Relaxed crystal structures

Li2Cu (I4/mmm), relaxed in r2SCAN:
{"group": "I4/mmm", "cell": {"a": 2.676, "c": 12.173}, "sites": [["Li", "4e", 0, 0, 0.3518], ["Cu", "2a", 0, 0, 0]]}

RhBe2 (I4/mmm), relaxed in PBE:
{"group": "I4/mmm", "cell": {"a": 2.838, "c": 7.433}, "sites": [["Be", "4e", 0, 0, 0.3339], ["Rh", "2a", 0, 0, 0]]}

LiZn2 (I4/mmm), relaxed in r2SCAN:
{"group": "I4/mmm", "cell": {"a": 3.121, "c": 8.524}, "sites": [["Zn", "4e", 0, 0, 0.3348], ["Li", "2a", 0, 0, 0]]}

MgAl2 (I4/mmm), relaxed in PBEsol:
{"group": "I4/mmm", "cell": {"a": 2.941, "c": 12.501}, "sites": [["Al", "4e", 0, 0, 0.3271], ["Mg", "2a", 0, 0, 0]]}
